Relaxed structures from a DFT study of N on C's site next to interstitial O in SiC (P63mc)

They can include metastable forms and reference structures, such as a clean host or a free molecule. Learned potentials proposed many of the starting structures, and made any amorphous part.

A periodic cell (C79NOSi80, charge +1), relaxed in HSE06:
161
Lattice="-6.1457 10.6446 0 7.6821 -2.6612 -10.0564 -12.2914 -5.3223 0" pbc="T T T"
Si 0.008 -5.323 -10.054
Si -4.599 -2.64 -10.05
Si -4.603 2.656 -10.05
Si -1.534 2.662 -10.055
Si -6.093 -5.252 -9.994
Si -3.042 -5.305 -10.044
Si -1.532 -2.653 -10.049
Si -3.07 0.006 -10.049
Si -10.664 2.67 -9.992
Si -7.655 2.658 -10.048
C 4.638 -2.646 -8.253
C -6.131 -5.313 -8.151
C -3.064 -5.317 -8.164
C -7.685 -2.665 -8.177
C -4.61 -2.66 -8.17
C -1.534 -2.656 -8.163
C 1.539 -2.66 -8.176
C -9.223 0.003 -8.175
C -6.153 -0.001 -8.174
C -3.075 0.001 -8.159
C 0.002 0.003 -8.169
C 3.074 -0.004 -8.179
C -7.675 2.661 -8.166
C -4.605 2.66 -8.164
C -1.533 2.663 -8.168
C 1.537 2.663 -8.173
C -6.141 5.323 -8.17
C -3.069 5.323 -8.176
C -0.003 5.327 -8.178
C -10.736 2.669 -8.148
Si 4.611 -0.891 -7.56
Si -3.059 7.104 -7.573
Si 0.001 7.101 -7.558
Si -4.592 -6.199 -7.522
Si -6.15 -3.537 -7.534
Si -3.07 -3.542 -7.536
Si 0.003 -3.548 -7.541
Si -7.692 -0.891 -7.548
Si -4.621 -0.889 -7.546
Si -1.533 -0.882 -7.535
Si 1.535 -0.887 -7.543
Si -9.203 1.769 -7.527
Si -6.142 1.771 -7.538
Si -3.068 1.777 -7.535
Si 0.002 1.777 -7.543
Si 3.07 1.771 -7.547
Si -7.674 4.436 -7.536
Si -4.607 4.436 -7.541
Si -1.537 4.436 -7.542
Si 1.532 4.437 -7.547
C -7.686 -6.221 -5.669
C -9.226 -3.555 -5.657
C -6.166 -3.561 -5.655
C -10.765 -0.885 -5.655
C -7.708 -0.898 -5.663
C -4.646 -0.907 -5.66
C -12.296 1.78 -5.665
C -4.612 4.432 -5.651
C -6.149 7.096 -5.651
C -3.07 7.097 -5.669
C -3.079 -3.547 -5.647
C -1.536 -0.879 -5.633
C 1.531 -0.886 -5.647
C -9.22 1.773 -5.644
C -6.15 1.768 -5.648
C -3.068 1.772 -5.633
C 0.005 1.779 -5.649
C -10.753 4.437 -5.643
C -7.683 4.434 -5.648
C -1.539 4.433 -5.647
Si -3.109 -0.02 -5.07
Si -6.155 -5.335 -5.032
Si -10.75 -2.656 -5.032
Si -7.696 -2.668 -5.032
Si -4.635 -2.686 -5.038
Si -1.539 -2.661 -5.03
Si -9.232 -0.002 -5.029
Si -6.184 -0.011 -5.041
Si 0.005 0.015 -5.027
Si 3.077 -0.006 -5.04
Si -10.757 2.662 -5.028
Si -7.683 2.661 -5.024
Si -4.613 2.658 -5.03
Si -1.522 2.659 -5.027
Si -9.217 5.323 -5.023
Si -6.147 5.322 -5.03
Si -3.077 5.32 -5.034
Si -0.003 5.331 -5.038
Si -4.612 7.982 -5.034
Si -1.541 7.979 -5.035
C -9.186 -5.335 -3.152
C -4.694 -2.761 -3.161
C -3.419 -0.201 -3.232
C -6.274 -0.028 -3.163
C -10.74 -2.651 -3.139
C -7.704 -2.679 -3.146
C -12.29 0.035 -3.15
C -9.258 0.001 -3.143
C 0.083 0.026 -3.121
C -13.84 2.647 -3.147
C -4.611 2.639 -3.144
C -10.757 2.667 -3.143
C -7.688 2.66 -3.14
C -1.474 2.719 -3.122
C -12.307 5.283 -3.148
C -9.219 5.32 -3.14
C -6.149 5.32 -3.145
C -3.081 5.306 -3.142
C -7.698 7.994 -3.145
C -4.623 7.985 -3.142
Si -3.183 -1.918 -2.551
Si -4.789 0.86 -2.552
Si -10.667 -4.425 -2.514
Si -7.668 -4.449 -2.514
Si -9.214 -1.766 -2.511
Si -6.182 -1.799 -2.519
Si -12.24 -1.705 -2.514
Si -13.84 0.882 -2.516
Si -10.763 0.906 -2.511
Si -7.743 0.887 -2.513
Si -15.366 3.54 -2.516
Si -12.304 3.528 -2.513
Si -6.149 3.547 -2.514
Si -3.069 3.529 -2.504
Si -9.219 3.551 -2.511
Si -10.784 6.152 -2.515
Si -7.683 6.207 -2.514
Si -4.615 6.205 -2.517
Si -6.156 8.884 -2.503
Si -1.167 1.099 -2.351
O -2.537 0.307 -2.26
C -4.618 0.886 -0.66
C -9.221 8.862 -0.659
C -10.72 -4.42 -0.617
C -12.261 -1.755 -0.62
C -9.203 -1.764 -0.619
C -6.144 -1.776 -0.627
C -13.827 0.883 -0.624
C -10.749 0.896 -0.618
C -7.683 0.891 -0.622
C -12.292 3.544 -0.62
C -3.046 3.517 -0.613
C -15.364 3.55 -0.625
C -9.215 3.551 -0.619
C -6.14 3.55 -0.624
C -13.815 6.209 -0.621
C -10.753 6.203 -0.623
C -7.677 6.214 -0.624
C -4.609 6.21 -0.625
C -6.157 8.909 -0.613
N -1.333 1.003 -0.491
Si -3.045 0.015 -0.123
Si -15.361 -0.002 -0.001
Si -6.148 -0.005 -0.001
Si -16.899 2.666 0
Si -13.83 2.66 0
Si -7.68 2.663 0.001
Si -4.612 2.652 -0.007
Si -6.145 5.323 -0.001
Si -10.758 7.981 -0.002
Si -7.689 7.986 -0.006

A periodic cell (C79NOSi80, charge -1), relaxed in HSE06:
161
Lattice="-6.1457 10.6446 0 7.6821 -2.6612 -10.0564 -12.2914 -5.3223 0" pbc="T T T"
Si -7.68 -2.664 -10.051
Si -1.533 -2.66 -10.055
Si 1.532 -2.663 -10.055
Si 3.075 0 -10.054
Si 1.543 2.666 -10.054
Si -3.075 5.324 -10.055
Si 0 5.318 -10.055
Si -6.141 -5.327 -10.04
Si -0.007 -5.324 -10.046
Si -9.219 0.008 -10.047
C -3.073 -5.158 -8.25
C -10.899 2.578 -8.252
N -7.497 2.556 -8.304
C -6.126 -5.335 -8.165
C -7.68 -2.659 -8.167
C 1.516 -2.668 -8.17
C 4.567 -2.662 -8.173
C -4.628 -2.633 -8.173
C -1.525 -2.629 -8.169
C -9.205 0.042 -8.167
C -6.143 -0.006 -8.177
C -3.071 0.001 -8.17
C 0.008 0.014 -8.171
C 3.073 -0.001 -8.169
C -4.592 2.661 -8.176
C -1.536 2.654 -8.171
C 1.545 2.674 -8.169
C -6.175 5.291 -8.166
C -3.084 5.319 -8.17
C -0.02 5.295 -8.171
Si -3.08 -3.488 -7.56
Si -6.106 1.753 -7.577
Si -0.058 7.071 -7.562
Si -4.497 -6.275 -7.538
Si -6.141 -3.566 -7.544
Si -0.021 -3.564 -7.54
Si -7.691 -0.878 -7.541
Si -4.615 -0.883 -7.543
Si -1.526 -0.872 -7.541
Si 1.536 -0.888 -7.542
Si 4.626 -0.884 -7.545
Si -3.066 1.771 -7.543
Si 0.009 1.784 -7.542
Si 3.076 1.775 -7.543
Si -9.265 1.866 -7.513
Si -7.786 4.429 -7.512
Si -4.627 4.437 -7.54
Si -1.547 4.424 -7.543
Si 1.545 4.456 -7.54
Si -3.095 7.096 -7.544
O -9.146 3.506 -7.157
C -3.077 -3.533 -5.658
C -4.615 -0.881 -5.652
C -12.304 1.768 -5.66
C -6.158 1.783 -5.684
C -3.078 1.775 -5.654
C -1.538 4.433 -5.653
C -3.078 7.097 -5.652
C -7.69 -6.208 -5.647
C -9.22 -3.549 -5.65
C -6.148 -3.547 -5.649
C -10.759 -0.898 -5.645
C -7.683 -0.895 -5.649
C -1.537 -0.88 -5.648
C 1.534 -0.883 -5.65
C -9.223 1.703 -5.604
C -0.003 1.774 -5.65
C -4.602 4.441 -5.647
C -10.791 4.455 -5.617
C -7.623 4.476 -5.602
C -6.144 7.106 -5.647
Si -6.154 -5.318 -5.018
Si -7.678 -2.665 -5.033
Si -4.612 -2.66 -5.033
Si -1.541 -2.66 -5.033
Si -9.221 -0.029 -5.002
Si -6.155 0.005 -5.039
Si -3.077 0.001 -5.031
Si 0 0.003 -5.025
Si 3.072 0.001 -5.029
Si -10.756 2.659 -5.034
Si -7.696 2.671 -5.03
Si -4.617 2.666 -5.039
Si -1.54 2.662 -5.033
Si 1.534 2.656 -5.025
Si -9.219 5.325 -5.033
Si -6.121 5.341 -4.999
Si -3.069 5.323 -5.03
Si 0 5.324 -5.034
Si -4.61 7.988 -5.032
Si -1.537 7.983 -5.035
C -1.541 2.661 -3.153
C -9.219 -5.322 -3.139
C -10.755 -2.668 -3.135
C -7.681 -2.664 -3.147
C -4.611 -2.659 -3.143
C -12.291 -0.002 -3.148
C -9.218 -0.016 -3.123
C -6.149 0.003 -3.15
C -3.078 -0.001 -3.148
C 0.001 0 -3.136
C -13.827 2.659 -3.146
C -10.758 2.655 -3.139
C -7.679 2.661 -3.139
C -4.613 2.66 -3.15
C -12.298 5.325 -3.13
C -9.217 5.327 -3.139
C -6.129 5.332 -3.118
C -3.071 5.322 -3.143
C -7.684 7.983 -3.147
C -4.606 7.983 -3.148
Si -10.752 -4.44 -2.492
Si -7.679 -4.433 -2.513
Si -12.297 -1.775 -2.519
Si -9.213 -1.78 -2.508
Si -6.148 -1.774 -2.516
Si -3.073 -1.775 -2.515
Si -13.825 0.884 -2.517
Si -10.754 0.882 -2.511
Si -7.684 0.887 -2.512
Si -4.613 0.887 -2.517
Si -1.543 0.89 -2.519
Si -15.362 3.544 -2.521
Si -12.29 3.547 -2.515
Si -9.219 3.548 -2.518
Si -3.073 3.547 -2.514
Si -6.144 3.552 -2.51
Si -10.754 6.21 -2.515
Si -7.679 6.209 -2.511
Si -4.599 6.215 -2.5
Si -6.146 8.863 -2.52
C -10.743 -4.444 -0.58
C -12.302 -1.771 -0.642
C -9.206 -1.77 -0.634
C -6.149 -1.775 -0.622
C -13.827 0.884 -0.628
C -10.755 0.884 -0.62
C -7.68 0.891 -0.622
C -4.615 0.887 -0.626
C -1.549 0.892 -0.642
C -15.358 3.539 -0.633
C -12.289 3.546 -0.622
C -9.217 3.547 -0.623
C -3.072 3.547 -0.623
C -6.142 3.551 -0.619
C -13.818 6.212 -0.627
C -10.749 6.211 -0.623
C -7.68 6.206 -0.621
C -4.6 6.216 -0.613
C -9.219 8.87 -0.622
C -6.147 8.854 -0.642
Si -10.754 -2.628 -0.009
Si -12.294 -0.004 0.001
Si -3.078 0.003 0
Si -0.032 -0.021 -0.012
Si -13.824 2.652 -0.006
Si -10.753 2.657 0
Si -7.678 2.665 0
Si -15.326 5.3 -0.022
Si -12.281 5.323 -0.006
Si -9.215 5.32 -0.001

A periodic cell (C79NOSi80, charge +1), relaxed in DD-r2SCAN (15.1% exact exchange):
161
Lattice="-6.1389 10.6329 0 7.6736 -2.6582 -10.0476 -12.2778 -5.3164 0" pbc="T T T"
Si -3.038 -5.297 -10.034
Si 0.009 -5.315 -10.044
Si -6.084 -5.245 -9.985
Si -4.593 -2.635 -10.04
Si -1.529 -2.648 -10.039
Si -9.205 0.007 -10.046
Si -3.066 0.008 -10.04
Si 0.003 0.004 -10.046
Si -10.652 2.67 -9.983
Si -7.645 2.657 -10.038
Si -4.597 2.655 -10.041
Si -1.531 2.661 -10.046
C -3.059 -5.309 -8.157
C -7.675 -2.66 -8.169
C -4.604 -2.656 -8.162
C -1.531 -2.651 -8.156
C 1.538 -2.655 -8.168
C 4.634 -2.641 -8.244
C -9.211 0.005 -8.167
C -6.145 0.001 -8.166
C -3.07 0.003 -8.152
C 0.003 0.005 -8.161
C 3.072 -0.003 -8.172
C -7.665 2.66 -8.158
C -4.599 2.658 -8.157
C -1.53 2.662 -8.161
C 1.536 2.661 -8.166
C -6.134 5.319 -8.162
C -3.065 5.319 -8.168
C -0.001 5.323 -8.171
C -6.123 -5.306 -8.144
C -10.723 2.668 -8.141
Si 4.607 -0.888 -7.553
Si -3.055 7.097 -7.565
Si 0.002 7.095 -7.551
Si -4.586 -6.191 -7.515
Si -6.142 -3.532 -7.526
Si -3.065 -3.536 -7.529
Si 0.004 -3.543 -7.533
Si -7.682 -0.888 -7.541
Si -4.615 -0.887 -7.539
Si -1.53 -0.879 -7.529
Si 1.535 -0.885 -7.536
Si -9.192 1.769 -7.519
Si -6.134 1.771 -7.531
Si -3.064 1.777 -7.529
Si 0.003 1.776 -7.536
Si 3.067 1.771 -7.54
Si -7.664 4.433 -7.528
Si -4.601 4.433 -7.533
Si -1.534 4.433 -7.535
Si 1.532 4.433 -7.539
C -7.676 -6.212 -5.663
C -9.215 -3.549 -5.651
C -7.698 -0.895 -5.657
C -4.639 -0.904 -5.655
C -12.281 1.779 -5.659
C -3.066 7.09 -5.662
C -6.158 -3.556 -5.65
C -3.075 -3.541 -5.642
C -10.751 -0.883 -5.65
C -1.534 -0.876 -5.628
C 1.531 -0.884 -5.642
C -9.208 1.773 -5.638
C -6.142 1.767 -5.642
C -3.063 1.772 -5.628
C 0.006 1.778 -5.643
C -10.741 4.434 -5.638
C -7.674 4.431 -5.642
C -4.606 4.429 -5.645
C -1.536 4.429 -5.641
C -6.141 7.09 -5.645
Si -3.104 -0.018 -5.065
Si -6.147 -5.327 -5.027
Si -10.737 -2.652 -5.027
Si -7.686 -2.664 -5.027
Si -4.629 -2.681 -5.033
Si -1.537 -2.656 -5.024
Si -9.221 0 -5.023
Si -6.176 -0.009 -5.036
Si 0.006 0.017 -5.022
Si 3.075 -0.004 -5.034
Si -10.744 2.661 -5.023
Si -7.674 2.66 -5.019
Si -4.607 2.656 -5.025
Si -1.519 2.658 -5.022
Si -9.206 5.318 -5.018
Si -6.139 5.317 -5.025
Si -3.072 5.315 -5.028
Si -0.002 5.326 -5.032
Si -4.606 7.975 -5.029
Si -1.538 7.971 -5.03
C -4.687 -2.755 -3.157
C -3.417 -0.201 -3.231
C -6.265 -0.026 -3.159
C -9.176 -5.327 -3.148
C -7.694 -2.674 -3.142
C -10.727 -2.646 -3.136
C -12.275 0.035 -3.146
C -9.245 0.003 -3.14
C 0.083 0.029 -3.118
C -13.824 2.646 -3.144
C -4.604 2.638 -3.141
C -10.744 2.666 -3.14
C -7.679 2.659 -3.137
C -1.471 2.716 -3.119
C -12.293 5.28 -3.144
C -9.208 5.315 -3.137
C -6.141 5.316 -3.142
C -3.076 5.301 -3.138
C -7.689 7.987 -3.141
C -4.617 7.978 -3.139
Si -10.655 -4.418 -2.51
Si -7.659 -4.442 -2.511
Si -3.178 -1.913 -2.548
Si -9.202 -1.762 -2.508
Si -6.174 -1.795 -2.516
Si -12.226 -1.702 -2.511
Si -13.823 0.883 -2.513
Si -10.75 0.906 -2.509
Si -7.732 0.887 -2.511
Si -4.782 0.86 -2.549
Si -15.348 3.538 -2.513
Si -12.289 3.527 -2.51
Si -9.208 3.548 -2.509
Si -6.141 3.545 -2.511
Si -3.064 3.526 -2.501
Si -10.771 6.148 -2.512
Si -7.673 6.202 -2.511
Si -4.608 6.2 -2.514
Si -6.149 8.876 -2.5
Si -1.167 1.098 -2.351
O -2.532 0.31 -2.257
C -4.612 0.886 -0.658
C -9.21 8.853 -0.658
C -10.706 -4.413 -0.616
C -12.246 -1.75 -0.618
C -9.192 -1.76 -0.618
C -6.137 -1.772 -0.626
C -13.81 0.884 -0.623
C -10.736 0.897 -0.617
C -7.674 0.892 -0.621
C -15.346 3.548 -0.623
C -12.278 3.541 -0.619
C -9.204 3.549 -0.618
C -6.131 3.548 -0.623
C -3.041 3.514 -0.612
C -13.798 6.203 -0.62
C -10.74 6.198 -0.622
C -7.667 6.209 -0.623
C -4.602 6.205 -0.624
C -6.149 8.901 -0.611
N -1.327 1.005 -0.491
Si -3.044 0.015 -0.121
Si -15.342 0 0
Si -6.141 -0.003 0
Si -13.813 2.659 0.001
Si -4.605 2.651 -0.006
Si -6.137 5.319 0
Si -10.746 7.973 -0.001
Si -7.679 7.979 -0.005

A periodic cell (C79NOSi80, charge -1), relaxed in DD-r2SCAN (15.1% exact exchange):
161
Lattice="-6.1389 10.6329 0 7.6736 -2.6582 -10.0476 -12.2778 -5.3164 0" pbc="T T T"
Si -6.135 -5.321 -10.032
Si -0.007 -5.319 -10.038
Si -7.672 -2.661 -10.042
Si -1.532 -2.657 -10.046
Si 1.529 -2.66 -10.046
Si -9.209 0.008 -10.039
Si 3.071 0 -10.045
Si 1.54 2.663 -10.045
Si -3.072 5.317 -10.046
Si -0.001 5.311 -10.046
N -7.483 2.55 -8.3
C -6.121 -5.329 -8.158
C -3.07 -5.149 -8.244
C -7.672 -2.656 -8.161
C 1.514 -2.665 -8.163
C 4.561 -2.66 -8.166
C -4.623 -2.63 -8.166
C -1.524 -2.625 -8.163
C -9.196 0.041 -8.16
C -6.136 -0.006 -8.171
C -3.068 0.001 -8.163
C 0.008 0.014 -8.164
C 3.069 -0.001 -8.162
C -10.891 2.573 -8.246
C -4.586 2.658 -8.169
C -1.534 2.65 -8.164
C 1.543 2.671 -8.162
C -6.169 5.286 -8.16
C -3.081 5.312 -8.163
C -0.022 5.288 -8.164
Si -3.077 -3.484 -7.554
Si -6.098 1.75 -7.572
Si -0.059 7.063 -7.556
Si -4.49 -6.27 -7.531
Si -6.134 -3.563 -7.538
Si -0.021 -3.56 -7.534
Si -7.683 -0.877 -7.535
Si -4.61 -0.883 -7.537
Si -1.524 -0.871 -7.534
Si 1.534 -0.887 -7.536
Si 4.621 -0.884 -7.538
Si -3.062 1.769 -7.537
Si 0.008 1.782 -7.535
Si 3.072 1.773 -7.537
Si -9.258 1.864 -7.506
Si -7.78 4.426 -7.506
Si -4.622 4.431 -7.534
Si -1.546 4.418 -7.537
Si 1.542 4.451 -7.534
Si -3.092 7.088 -7.537
O -9.135 3.501 -7.166
C -3.074 -3.529 -5.653
C -12.292 1.766 -5.655
C -6.151 1.78 -5.679
C -7.681 -6.202 -5.643
C -9.21 -3.545 -5.645
C -6.142 -3.544 -5.644
C -10.747 -0.896 -5.64
C -7.675 -0.894 -5.644
C -4.61 -0.88 -5.648
C -1.535 -0.879 -5.643
C 1.532 -0.882 -5.645
C -9.214 1.703 -5.599
C -3.074 1.773 -5.649
C -0.003 1.772 -5.645
C -10.777 4.448 -5.613
C -4.598 4.435 -5.643
C -1.537 4.428 -5.648
C -7.617 4.47 -5.597
C -6.138 7.098 -5.642
C -3.076 7.089 -5.647
Si -6.147 -5.313 -5.015
Si -7.67 -2.662 -5.029
Si -4.607 -2.657 -5.028
Si -1.54 -2.657 -5.028
Si -9.211 -0.027 -4.998
Si -6.148 0.005 -5.035
Si -3.074 0.001 -5.027
Si 0 0.002 -5.02
Si 3.068 0 -5.025
Si -10.746 2.655 -5.028
Si -7.687 2.667 -5.025
Si -4.612 2.663 -5.034
Si -1.539 2.659 -5.028
Si 1.532 2.653 -5.02
Si -9.209 5.32 -5.027
Si -6.117 5.334 -4.996
Si -3.067 5.317 -5.026
Si -0.001 5.318 -5.03
Si -4.605 7.978 -5.028
Si -1.536 7.974 -5.03
C -1.539 2.658 -3.15
C -9.209 -5.317 -3.136
C -10.744 -2.665 -3.132
C -7.673 -2.661 -3.145
C -4.607 -2.657 -3.141
C -12.278 -0.002 -3.146
C -9.208 -0.015 -3.122
C -6.143 0.003 -3.147
C -3.075 -0.001 -3.145
C 0.001 0 -3.134
C -13.812 2.656 -3.144
C -10.747 2.652 -3.135
C -7.671 2.658 -3.137
C -4.609 2.657 -3.147
C -12.284 5.319 -3.129
C -9.207 5.321 -3.136
C -6.123 5.326 -3.117
C -3.068 5.316 -3.14
C -7.676 7.974 -3.144
C -4.602 7.974 -3.146
Si -10.74 -4.435 -2.489
Si -7.671 -4.428 -2.512
Si -12.284 -1.773 -2.517
Si -9.203 -1.777 -2.506
Si -6.141 -1.772 -2.514
Si -3.07 -1.773 -2.512
Si -13.81 0.883 -2.515
Si -10.742 0.88 -2.509
Si -7.676 0.885 -2.51
Si -4.608 0.886 -2.515
Si -1.541 0.889 -2.516
Si -15.345 3.54 -2.519
Si -12.277 3.543 -2.512
Si -9.21 3.544 -2.515
Si -6.137 3.548 -2.508
Si -3.07 3.543 -2.512
Si -10.742 6.203 -2.512
Si -7.671 6.202 -2.509
Si -4.595 6.207 -2.499
Si -6.139 8.853 -2.517
C -10.731 -4.44 -0.578
C -12.288 -1.769 -0.641
C -9.196 -1.768 -0.634
C -6.142 -1.774 -0.622
C -13.812 0.883 -0.627
C -10.744 0.883 -0.619
C -7.672 0.89 -0.622
C -4.611 0.886 -0.626
C -1.547 0.89 -0.642
C -15.341 3.535 -0.633
C -12.276 3.542 -0.621
C -9.208 3.543 -0.623
C -6.135 3.547 -0.619
C -3.07 3.543 -0.623
C -13.802 6.205 -0.627
C -10.738 6.204 -0.622
C -7.672 6.199 -0.621
C -4.596 6.208 -0.613
C -6.141 8.844 -0.642
C -9.209 8.86 -0.622
Si -10.743 -2.624 -0.008
Si -12.281 -0.004 0
Si -3.075 0.003 0
Si -0.033 -0.022 -0.011
Si -13.81 2.649 -0.006
Si -10.741 2.654 0
Si -7.67 2.661 0
Si -15.308 5.293 -0.021
Si -12.268 5.317 -0.005
Si -9.206 5.314 -0.001

A periodic cell (C79NOSi80, charge +1), relaxed in r2SCAN:
161
Lattice="-6.1558 10.6621 0 7.6947 -2.6655 -10.0771 -12.3115 -5.3311 0" pbc="T T T"
Si -3.046 -5.312 -10.063
Si 0.009 -5.33 -10.073
Si -1.534 -2.655 -10.069
Si -4.605 -2.642 -10.07
Si -9.231 0.007 -10.076
Si -3.074 0.008 -10.07
Si 0.003 0.004 -10.076
Si -7.665 2.664 -10.067
Si -4.609 2.662 -10.07
Si -1.535 2.669 -10.075
Si -6.1 -5.258 -10.014
Si -10.679 2.677 -10.012
C 4.646 -2.649 -8.267
C -6.14 -5.32 -8.168
C -3.067 -5.324 -8.181
C -7.696 -2.667 -8.193
C -4.616 -2.663 -8.186
C -1.535 -2.659 -8.18
C 1.542 -2.663 -8.192
C -9.237 0.005 -8.191
C -6.162 0.001 -8.19
C -3.079 0.003 -8.176
C 0.003 0.005 -8.186
C 3.08 -0.003 -8.196
C -10.752 2.675 -8.165
C -7.686 2.667 -8.182
C -4.612 2.666 -8.181
C -1.535 2.669 -8.185
C 1.54 2.669 -8.19
C -6.151 5.333 -8.186
C -3.074 5.333 -8.192
C -0.001 5.337 -8.195
Si 0.004 -3.552 -7.555
Si -3.074 -3.546 -7.551
Si -7.703 -0.89 -7.563
Si -4.628 -0.889 -7.561
Si -1.535 -0.882 -7.551
Si 1.539 -0.887 -7.558
Si 4.62 -0.89 -7.575
Si -6.151 1.776 -7.553
Si -3.072 1.782 -7.551
Si 0.003 1.781 -7.559
Si 3.076 1.776 -7.562
Si -7.686 4.445 -7.551
Si -4.614 4.445 -7.556
Si -1.538 4.445 -7.558
Si 1.536 4.446 -7.561
Si -3.064 7.116 -7.587
Si 0.002 7.114 -7.573
Si -4.599 -6.208 -7.537
Si -6.159 -3.541 -7.548
Si -9.217 1.774 -7.541
C -7.697 -6.229 -5.68
C -9.24 -3.559 -5.668
C -6.175 -3.565 -5.667
C -3.083 -3.551 -5.658
C -10.781 -0.885 -5.667
C -7.719 -0.898 -5.673
C -4.652 -0.906 -5.672
C 1.535 -0.886 -5.659
C -12.315 1.784 -5.676
C -9.234 1.777 -5.655
C -6.159 1.772 -5.659
C 0.006 1.783 -5.66
C -10.77 4.446 -5.655
C -7.695 4.443 -5.659
C -4.618 4.441 -5.662
C -1.54 4.441 -5.658
C -6.158 7.11 -5.662
C -3.075 7.11 -5.679
C -1.538 -0.879 -5.645
C -3.072 1.777 -5.645
Si -6.193 -0.009 -5.05
Si -3.112 -0.018 -5.08
Si -6.164 -5.342 -5.042
Si -10.767 -2.659 -5.042
Si -7.707 -2.671 -5.041
Si -4.642 -2.689 -5.047
Si -1.541 -2.663 -5.039
Si -9.246 0 -5.038
Si 0.006 0.017 -5.038
Si 3.083 -0.004 -5.049
Si -10.773 2.668 -5.038
Si -7.695 2.667 -5.034
Si -4.619 2.663 -5.039
Si -1.524 2.665 -5.038
Si -9.231 5.333 -5.033
Si -6.156 5.332 -5.039
Si -3.08 5.33 -5.043
Si -0.002 5.341 -5.047
Si -4.619 7.997 -5.043
Si -1.542 7.993 -5.045
C -9.201 -5.342 -3.158
C -4.7 -2.762 -3.167
C -7.715 -2.682 -3.152
C -3.428 -0.202 -3.241
C -12.309 0.036 -3.156
C -6.282 -0.026 -3.168
C -4.617 2.645 -3.151
C -13.862 2.653 -3.154
C -12.326 5.294 -3.154
C -6.158 5.33 -3.151
C -7.71 8.009 -3.151
C -10.756 -2.653 -3.145
C -9.271 0.003 -3.149
C 0.084 0.028 -3.129
C -10.774 2.673 -3.15
C -7.7 2.666 -3.146
C -1.475 2.724 -3.13
C -9.234 5.33 -3.146
C -3.085 5.316 -3.148
C -4.629 8 -3.148
Si -3.187 -1.919 -2.556
Si -4.795 0.863 -2.556
Si -7.68 -4.455 -2.518
Si -10.684 -4.43 -2.518
Si -9.228 -1.767 -2.515
Si -6.192 -1.8 -2.523
Si -12.259 -1.706 -2.518
Si -13.861 0.886 -2.52
Si -10.779 0.908 -2.516
Si -7.754 0.89 -2.518
Si -15.39 3.547 -2.521
Si -12.323 3.536 -2.517
Si -3.072 3.535 -2.508
Si -9.233 3.558 -2.516
Si -6.158 3.554 -2.518
Si -10.801 6.165 -2.52
Si -7.694 6.219 -2.518
Si -4.621 6.217 -2.521
Si -6.166 8.901 -2.507
Si -1.168 1.103 -2.36
O -2.538 0.311 -2.26
C -4.626 0.889 -0.66
C -9.237 8.876 -0.66
C -10.734 -4.426 -0.618
C -12.279 -1.754 -0.62
C -9.217 -1.765 -0.62
C -6.154 -1.778 -0.628
C -13.848 0.887 -0.625
C -10.766 0.9 -0.619
C -7.695 0.894 -0.623
C -3.049 3.524 -0.614
C -15.388 3.558 -0.625
C -12.311 3.551 -0.621
C -9.229 3.559 -0.62
C -6.148 3.557 -0.625
C -13.836 6.22 -0.622
C -10.77 6.214 -0.624
C -7.688 6.226 -0.625
C -4.615 6.222 -0.626
C -6.166 8.926 -0.613
N -1.328 1.01 -0.492
Si -3.055 0.013 -0.12
Si -15.384 0 0.001
Si -6.158 -0.003 0
Si -13.851 2.666 0.001
Si -4.618 2.658 -0.005
Si -6.154 5.333 0
Si -10.776 7.995 0
Si -7.7 8.001 -0.004
